Relaxed point defects in Pd15InBi4 (P4/mmm)

Each is one defect in a periodic cell, named by the atoms that it adds and removes. Nearby atoms may have rearranged, and its site needn't be the most stable one. Unless it was free, the lattice is the bulk crystal's, which may come from another functional.

One interstitial Cu atom (Bi20CuIn5Pd75), relaxed in r2SCAN with the lattice free:
101
Lattice="8.1803 -4.0983 -0.3061 4.0328 8.0829 0.0956 -0.5197 0.497 20.8821" pbc="T T T"
In 6.144 -2.05 -0.184
Pd 8.169 -0.038 -0.19
In 10.199 1.979 -0.188
Pd 4.095 -0.015 -0.082
In 6.12 1.999 -0.088
Pd 8.15 4.017 -0.09
Pd 0.015 0.011 0.026
In 2.042 2.023 0.021
Pd 4.069 4.037 0.016
In 6.099 6.054 0.016
Pd 8.231 -2.106 1.735
Pd 6.185 -0.074 1.827
Pd 8.208 1.939 1.821
Pd 10.235 3.962 1.823
Pd 2.107 -0.051 1.934
Pd 4.131 1.964 1.928
Pd 6.161 3.975 1.923
Pd 8.187 5.989 1.932
Pd 2.078 4.004 2.032
Pd 4.106 6.013 2.027
Bi 6.236 -2.137 3.821
Bi 10.285 1.895 3.807
Pd 8.267 -0.117 3.863
Bi 6.21 1.908 3.918
Pd 4.209 -0.108 3.954
Bi 2.135 1.934 4.006
Pd 4.176 3.937 4.049
Pd 8.244 3.901 3.958
Bi 6.197 5.955 4.004
Pd 4.137 7.988 4.141
Pd 8.342 -2.209 5.807
Pd 10.325 3.908 5.94
Pd 2.209 -0.151 5.992
Pd 6.294 -0.185 5.971
Pd 8.285 1.842 5.958
Pd 4.235 1.854 6.037
Pd 8.273 5.885 6.027
Pd 2.2 3.906 6.124
Pd 6.249 3.892 6.051
Pd 4.185 5.918 6.12
Pd 8.427 -0.24 7.861
Pd 4.247 -0.213 7.955
Bi 10.362 1.864 7.982
Pd 8.293 3.827 7.985
Pd 4.243 3.835 8.096
Pd 4.238 7.935 8.114
Bi 6.275 -2.142 8.181
Bi 6.266 1.811 8.19
Bi 6.187 5.908 8.24
Bi 2.228 1.849 8.255
Pd 8.392 -2.559 9.987
Pd 2.381 -0.157 10.227
Cu 7.412 -0.178 10.215
Pd 10.026 3.908 10.2
Pd 8.131 5.782 10.202
Pd 9.738 0.827 10.402
Pd 5.058 0.684 10.51
Pd 7.554 2.547 10.501
Pd 5.604 4.401 10.515
Pd 3.968 6.471 10.478
Pd 3.257 2.79 10.599
Bi 5.436 -1.416 12.363
Pd 7.451 -3.418 12.513
Bi 5.425 2.601 12.571
Bi 9.534 2.614 12.563
Bi 1.293 2.692 12.582
Pd 7.432 0.614 12.671
Pd 7.427 4.666 12.716
Bi 5.477 6.73 12.695
Pd 3.35 0.707 12.777
Pd 3.447 4.723 12.81
Pd 7.492 -1.427 14.57
Pd 9.541 0.564 14.555
Pd 3.484 -1.398 14.651
Pd 5.45 0.622 14.705
Pd 7.494 2.634 14.702
Pd 9.515 4.633 14.668
Pd 1.362 0.646 14.761
Pd 3.4 2.684 14.792
Pd 5.458 4.664 14.79
Pd 3.418 6.697 14.873
Pd 7.577 -3.501 16.549
Bi 5.537 -1.465 16.704
Pd 3.455 0.572 16.749
Pd 7.562 0.55 16.656
Bi 9.589 2.562 16.704
Bi 5.497 2.592 16.807
Pd 7.536 4.624 16.761
Bi 1.421 2.608 16.902
Pd 3.443 4.644 16.864
Bi 5.493 6.642 16.901
Pd 7.614 -1.522 18.682
Pd 9.641 0.493 18.686
Pd 3.536 -1.492 18.789
Pd 5.56 0.518 18.775
Pd 7.59 2.536 18.778
Pd 9.622 4.548 18.781
Pd 1.484 0.544 18.891
Pd 3.512 2.556 18.881
Pd 5.538 4.573 18.884
Pd 3.493 6.615 18.989

One interstitial He atom (Bi20HeIn5Pd75), relaxed in r2SCAN with the lattice free:
101
Lattice="8.1428 -4.0664 0.2121 4.0661 8.1216 0.5784 0.9913 0.9363 20.7792" pbc="T T T"
Pd 1.827 -0.206 2.019
Pd 7.937 -2.245 2.23
Pd 5.899 -0.207 2.222
Pd 3.859 1.826 2.214
Pd 9.968 -0.213 2.422
Pd 7.932 1.824 2.415
Pd 5.895 3.855 2.412
Pd 3.863 5.884 2.402
Pd 9.971 3.851 2.611
Pd 7.931 5.876 2.609
Bi 5.804 -2.32 4.144
Bi 1.725 1.733 4.149
Pd 3.755 -0.302 4.19
Bi 5.786 1.732 4.34
Pd 7.831 -0.299 4.398
Pd 3.753 3.762 4.387
Bi 9.872 1.724 4.531
Bi 5.8 5.797 4.531
Pd 7.832 3.753 4.584
Pd 11.906 3.747 4.783
Pd 1.628 -0.386 6.137
Pd 7.751 -2.43 6.32
Pd 5.684 -0.403 6.314
Pd 3.648 1.627 6.318
Pd 9.769 -0.41 6.537
Pd 7.735 1.623 6.506
Pd 5.693 3.66 6.492
Pd 3.667 5.702 6.507
Pd 9.77 3.712 6.684
Pd 7.71 5.705 6.704
Pd 3.566 -0.48 8.222
Pd 7.598 -0.518 8.39
Pd 3.607 3.574 8.383
Bi 1.524 1.551 8.476
Bi 5.618 1.531 8.592
Pd 7.603 3.578 8.582
Bi 9.666 1.65 8.671
Pd 11.718 3.593 8.809
Bi 5.59 5.611 8.826
Bi 9.627 5.583 9.002
Pd 7.412 -2.692 10.528
Pd 5.481 -0.642 10.515
Pd 9.563 -0.285 10.45
Pd 3.595 1.447 10.494
Pd 7.425 1.413 10.74
Pd 5.506 3.497 10.728
Pd 3.503 5.505 10.719
Pd 9.506 3.359 10.881
Pd 7.54 5.449 10.917
Pd 5.515 7.521 10.927
He 1.425 2.112 11.421
Bi 3.406 -0.756 12.404
Bi 7.327 -0.75 12.661
Bi 3.46 3.397 12.674
Bi 7.403 3.299 12.823
Pd 5.336 1.25 12.891
Pd 1.229 0.834 13.012
Pd 9.407 1.162 13.024
Bi 11.394 3.255 12.993
Pd 5.393 5.408 13.11
Pd 9.423 5.277 13.273
Pd 5.242 -0.903 14.773
Pd 3.254 1.14 14.827
Pd 9.313 -0.948 14.899
Pd 5.288 3.178 14.944
Pd 7.294 1.118 14.956
Pd 3.198 5.155 14.954
Pd 9.33 3.114 15.144
Pd 7.321 5.17 15.168
Pd 11.289 5.167 15.433
Pd 5.239 7.065 15.397
Pd 1.078 1.055 16.707
Bi 7.188 -1.012 16.931
Pd 5.178 1.034 16.917
Bi 3.108 3.041 16.926
Pd 9.223 0.985 17.092
Bi 7.209 3.034 17.137
Pd 5.154 4.973 17.155
Pd 9.197 5.072 17.321
Bi 11.226 3.026 17.364
Bi 7.205 7.105 17.355
Pd 5.065 -1.112 18.892
Pd 3.015 0.908 18.874
Pd 9.121 -1.121 19.089
Pd 7.092 0.909 19.087
Pd 5.044 2.921 19.103
Pd 3.005 4.973 19.076
Pd 5.045 7.002 19.242
Pd 9.111 2.934 19.287
Pd 7.083 4.973 19.289
Pd 11.153 4.969 19.463
In 6.993 -1.213 20.945
In 2.913 2.849 20.932
Pd 4.951 0.81 20.95
Pd 9.023 0.814 21.149
In 6.983 2.849 21.138
Pd 4.946 4.887 21.131
In 11.059 2.849 21.333
Pd 9.026 4.882 21.333
In 6.984 6.913 21.32
Pd 13.092 4.874 21.525
